Relaxed structures from a DFT study of Mg on Zn's site next to interstitial H in InGaZnO4 (P2/m); Ga and Zn ordered in rows

They can include metastable forms, forms that only their symmetry keeps from distorting, and reference structures, such as a clean host or a free molecule. Many lattices were held, and may come from another functional. Learned potentials proposed many of the starting structures, and made any amorphous part.

A supercell with the defect (12 Ga, 1 H, 12 In, 1 Mg, 48 O and 11 Zn atoms, charge +1), relaxed in r2SCAN:
85
Lattice="1.6403 4.7527 -8.5799 1.5974 -6.6892 -8.6074 -9.9304 5.6838 -0.0275" pbc="T T T"
Ga -1.731 0.895 -17.177
O -0.121 -0.066 -16.956
O -1.759 0.9 -15.021
O -6.581 3.755 -14.994
Zn -0.058 -0.028 -14.63
Ga -5.034 2.81 -14.52
O -3.404 -0.018 -12.803
O -6.658 5.644 -12.77
O -0.022 -0.011 -12.651
O -5.019 2.809 -12.676
O -1.703 2.858 -12.654
O 1.647 -2.861 -12.647
In -0.057 -1.934 -11.662
In -1.704 0.925 -11.667
In -5.017 0.891 -11.579
In 1.618 0.937 -11.616
In -6.684 3.769 -11.577
In -3.334 3.783 -11.56
O -1.737 -0.994 -10.656
O -0.077 -3.849 -10.643
O -5.025 -1.025 -10.552
O -3.358 1.846 -10.609
O -5.03 4.722 -10.596
O -6.674 7.61 -10.622
O 1.591 -0.966 -10.486
O -6.682 1.845 -10.503
O -0.04 1.887 -10.507
O -1.666 4.749 -10.486
Zn -0.072 -3.825 -8.667
Zn -1.697 -0.977 -8.681
O -6.643 -1.926 -8.627
Ga -4.952 -0.963 -8.596
Ga -6.678 1.852 -8.564
Zn -3.329 1.873 -8.631
Ga -0.054 1.869 -8.567
Zn -4.992 4.724 -8.619
Mg -6.65 7.5 -8.604
Ga 1.586 -0.982 -8.55
Ga -1.7 4.741 -8.541
O -3.392 -1.969 -8.381
O -5.046 0.892 -8.393
O 1.567 0.9 -8.353
O -6.72 3.742 -8.368
O -0.091 3.755 -8.354
O -1.645 0.938 -8.257
O -8.301 0.951 -8.282
O -3.294 3.801 -8.255
O -4.932 6.666 -8.274
O -0.014 -1.903 -8.245
O -5.142 -1.064 -6.533
O -6.687 1.82 -6.454
O -0.071 1.876 -6.419
O -8.354 4.699 -6.407
O -1.704 4.722 -6.411
O -6.582 7.699 -6.449
O 0.017 -3.812 -6.316
O -1.659 -0.947 -6.315
O -3.292 1.895 -6.317
O -4.929 4.78 -6.332
Zn -3.367 -1.924 -6.052
Ga -0.045 -1.925 -6.146
Ga -8.299 0.911 -6.128
Ga -1.668 0.934 -6.113
Zn -6.63 3.766 -6.098
Ga -3.315 3.79 -6.121
Zn -8.296 6.652 -6.088
Ga -4.961 6.669 -6.13
Zn -4.994 0.896 -6.04
Zn -0.005 3.8 -6.012
O -0.051 -1.933 -4.199
O -1.658 0.935 -4.165
O -3.317 3.789 -4.185
O -4.971 0.908 -4.067
O -6.585 3.762 -4.116
O -8.233 6.691 -4.11
In -8.289 4.717 -3.285
In -3.321 1.888 -3.06
In -4.966 4.742 -3.077
In -1.672 -0.966 -3.047
In -6.641 1.875 -3.045
In 0.003 1.899 -3.038
O 0.028 -0.044 -2.038
O -4.969 2.841 -1.934
H -8.356 4.751 -0.983
Zn -0.144 0.082 -0.03

A supercell with the defect (12 Ga, 1 H, 12 In, 1 Mg, 48 O and 11 Zn atoms, charge +1), relaxed in HSE06:
85
Lattice="1.6403 4.7527 -8.5799 1.5974 -6.6892 -8.6074 -9.9304 5.6838 -0.0275" pbc="T T T"
O -0.131 -0.072 -16.965
O -1.763 0.896 -15.015
O -6.577 3.761 -14.984
Zn -0.059 -0.029 -14.621
Ga -5.03 2.814 -14.518
O -3.404 -0.02 -12.797
O -6.66 5.647 -12.764
O -5.02 2.808 -12.679
O 1.644 -2.862 -12.634
O -0.023 -0.011 -12.637
O -1.701 2.856 -12.641
In -0.058 -1.934 -11.659
In -1.705 0.925 -11.663
In -5.018 0.89 -11.584
In 1.618 0.938 -11.615
In -6.684 3.769 -11.582
In -3.334 3.784 -11.562
O -0.078 -3.85 -10.654
O -1.738 -0.995 -10.666
O -5.023 -1.02 -10.556
O -3.361 1.846 -10.623
O -5.03 4.721 -10.61
O -6.675 7.609 -10.63
O 1.596 -0.966 -10.494
O -6.679 1.847 -10.512
O -0.038 1.888 -10.512
O -1.667 4.748 -10.494
Zn -0.073 -3.825 -8.672
Zn -1.695 -0.977 -8.685
O -6.636 -1.924 -8.631
Ga -4.949 -0.962 -8.601
Ga 1.586 -0.984 -8.561
Ga -6.683 1.85 -8.575
Zn -3.33 1.874 -8.639
Ga -0.056 1.868 -8.573
Zn -4.991 4.725 -8.627
Ga -1.705 4.739 -8.55
Mg -6.649 7.496 -8.608
Ga -3.332 7.581 -8.58
O -3.399 -1.975 -8.39
O -5.054 0.888 -8.399
O 1.56 0.895 -8.358
O -6.727 3.737 -8.375
O -0.1 3.752 -8.362
O -0.006 -1.9 -8.25
O -1.641 0.942 -8.265
O -8.297 0.951 -8.291
O -3.29 3.804 -8.26
O -4.928 6.668 -8.28
O -5.141 -1.065 -6.53
O -6.694 1.818 -6.452
O -0.076 1.873 -6.413
O -8.357 4.697 -6.402
O -1.71 4.72 -6.406
O -6.575 7.701 -6.442
O 0.024 -3.807 -6.31
O -1.65 -0.941 -6.309
O -3.284 1.901 -6.308
O -4.921 4.784 -6.327
Ga -0.039 -1.922 -6.14
Ga -8.298 0.915 -6.12
Ga -1.665 0.935 -6.104
Zn -6.63 3.767 -6.093
Ga -3.312 3.792 -6.112
Zn -8.299 6.652 -6.082
Ga -4.956 6.669 -6.121
Zn -3.364 -1.928 -6.044
Zn -4.997 0.9 -6.033
Zn -0.01 3.799 -6.003
O -0.05 -1.932 -4.193
O -1.658 0.933 -4.157
O -3.32 3.789 -4.177
O -4.972 0.91 -4.056
O -6.588 3.765 -4.103
O -8.237 6.688 -4.098
In -8.291 4.717 -3.283
In -3.321 1.887 -3.061
In -4.967 4.742 -3.075
In -1.672 -0.967 -3.046
In -6.641 1.876 -3.044
In 0.002 1.898 -3.034
O 0.028 -0.046 -2.046
O -4.968 2.84 -1.941
H -8.35 4.754 -0.983
Zn -0.144 0.079 -0.033

A supercell with the defect (12 Ga, 1 H, 12 In, 1 Mg, 48 O and 11 Zn atoms, charge +1), relaxed in PBEsol:
85
Lattice="1.6403 4.7527 -8.5799 1.5974 -6.6892 -8.6074 -9.9304 5.6838 -0.0275" pbc="T T T"
Ga -1.729 0.895 -17.181
O -0.119 -0.067 -16.953
O -1.755 0.902 -15.023
O -6.593 3.754 -14.994
Zn -0.061 -0.03 -14.629
Ga -5.037 2.815 -14.521
O -3.4 -0.019 -12.806
O -6.656 5.638 -12.77
O -0.02 -0.017 -12.653
O -5.019 2.807 -12.677
O -1.697 2.857 -12.654
O 1.648 -2.869 -12.642
In -0.054 -1.938 -11.656
In -1.701 0.923 -11.669
In -5.014 0.887 -11.586
In 1.62 0.932 -11.622
In -6.682 3.765 -11.576
In -3.331 3.78 -11.563
O -1.734 -0.995 -10.653
O -0.073 -3.855 -10.638
O -5.02 -1.025 -10.559
O -3.356 1.844 -10.61
O -5.025 4.719 -10.596
O -6.67 7.599 -10.639
O 1.593 -0.97 -10.488
O -6.677 1.839 -10.503
O -0.038 1.882 -10.509
O -1.665 4.746 -10.487
Zn -0.075 -3.821 -8.665
Zn -1.698 -0.976 -8.68
O -6.652 -1.902 -8.639
Ga -4.954 -0.965 -8.601
Ga 1.587 -0.983 -8.551
Ga -6.676 1.85 -8.565
Zn -3.329 1.871 -8.634
Ga -0.056 1.862 -8.568
Zn -4.991 4.728 -8.62
Zn 1.469 4.844 -8.574
Mg -6.65 7.519 -8.623
Ga -1.707 4.739 -8.542
O -3.392 -1.968 -8.379
O -5.041 0.891 -8.387
O 1.566 0.899 -8.353
O -6.715 3.742 -8.367
O -0.101 3.749 -8.352
O -1.649 0.936 -8.255
O -8.305 0.958 -8.275
O -3.3 3.796 -8.252
O -4.931 6.667 -8.274
O -0.016 -1.903 -8.246
O -5.139 -1.066 -6.531
O -6.684 1.819 -6.455
O -6.585 7.704 -6.457
O -0.069 1.873 -6.418
O -8.35 4.7 -6.412
O -1.703 4.722 -6.412
O 0.012 -3.811 -6.314
O -1.662 -0.948 -6.319
O -3.292 1.892 -6.312
O -4.93 4.779 -6.337
Ga -0.043 -1.922 -6.143
Ga -8.301 0.916 -6.124
Ga -1.666 0.931 -6.107
Zn -6.629 3.767 -6.103
Ga -3.315 3.788 -6.118
Zn -8.293 6.652 -6.088
Ga -4.959 6.671 -6.134
Zn -3.369 -1.925 -6.049
Zn -4.994 0.892 -6.041
Zn -0.014 3.793 -6
O -0.048 -1.93 -4.197
O -1.649 0.928 -4.156
O -3.312 3.786 -4.182
O -4.967 0.904 -4.07
O -6.575 3.757 -4.124
O -8.234 6.683 -4.111
In -8.277 4.707 -3.283
In -6.636 1.87 -3.051
In -3.317 1.884 -3.06
In -4.961 4.74 -3.08
In -1.665 -0.97 -3.037
In 0.008 1.89 -3.028
O 0.045 -0.054 -2.013
O -4.965 2.839 -1.937
H -8.437 4.877 -1.001

A supercell with the defect (12 Ga, 1 H, 12 In, 1 Mg, 48 O and 11 Zn atoms, charge +1), relaxed in RPBE:
85
Lattice="1.6403 4.7527 -8.5799 1.5974 -6.6892 -8.6074 -9.9304 5.6838 -0.0275" pbc="T T T"
O -0.12 -0.064 -16.953
O -1.76 0.903 -15.016
O -6.585 3.753 -14.997
Zn -0.06 -0.027 -14.632
Ga -5.038 2.81 -14.514
O -3.407 -0.014 -12.803
O -6.656 5.644 -12.764
O 1.65 -2.861 -12.651
O -0.018 -0.01 -12.656
O -5.015 2.809 -12.671
O -1.705 2.863 -12.657
In -0.055 -1.934 -11.664
In -1.702 0.926 -11.673
In -5.016 0.889 -11.571
In 1.621 0.937 -11.609
In -6.684 3.768 -11.575
In -3.334 3.784 -11.552
O -1.737 -0.993 -10.655
O -0.076 -3.85 -10.641
O -5.033 -1.035 -10.556
O -3.354 1.843 -10.602
O -5.031 4.722 -10.587
O -6.673 7.615 -10.612
O 1.587 -0.968 -10.486
O -6.684 1.843 -10.503
O -0.043 1.885 -10.508
O -1.663 4.753 -10.485
Zn -0.073 -3.825 -8.667
Zn -1.698 -0.977 -8.683
O -6.652 -1.93 -8.633
Ga -4.956 -0.966 -8.6
Ga 1.586 -0.982 -8.551
Ga -6.679 1.85 -8.565
Zn -3.329 1.871 -8.626
Ga -0.052 1.866 -8.568
Zn -4.995 4.729 -8.612
Mg -6.651 7.505 -8.605
Ga -3.33 7.585 -8.574
Ga -1.7 4.742 -8.542
O -3.391 -1.967 -8.381
O -5.044 0.891 -8.398
O 1.575 0.902 -8.361
O -6.717 3.743 -8.37
O -0.09 3.752 -8.354
O -1.645 0.936 -8.258
O -8.303 0.953 -8.284
O -3.297 3.8 -8.26
O -4.938 6.672 -8.286
O -0.016 -1.904 -8.25
O -5.145 -1.065 -6.532
O -6.586 7.702 -6.462
O -6.683 1.817 -6.449
O -0.066 1.875 -6.415
O -8.353 4.702 -6.398
O -1.702 4.723 -6.406
O 0.015 -3.815 -6.315
O -1.664 -0.95 -6.316
O -3.297 1.892 -6.314
O -4.933 4.782 -6.331
Zn -3.374 -1.919 -6.051
Ga -0.046 -1.926 -6.143
Ga -8.299 0.911 -6.12
Ga -1.665 0.932 -6.111
Zn -6.63 3.764 -6.103
Ga -3.315 3.79 -6.121
Zn -8.288 6.655 -6.09
Ga -4.963 6.673 -6.128
Zn -4.993 0.888 -6.036
Zn -0.003 3.801 -6.013
O -0.055 -1.938 -4.197
O -1.654 0.934 -4.165
O -3.315 3.79 -4.186
O -4.974 0.905 -4.067
O -6.579 3.756 -4.123
O -8.228 6.698 -4.115
In -8.287 4.717 -3.294
In -3.32 1.888 -3.066
In -4.965 4.743 -3.081
In -1.671 -0.966 -3.043
In -6.641 1.876 -3.036
In 0.004 1.897 -3.038
O 0.034 -0.048 -2.034
O -4.964 2.843 -1.936
H -8.361 4.754 -0.997
Zn -0.144 0.082 -0.029
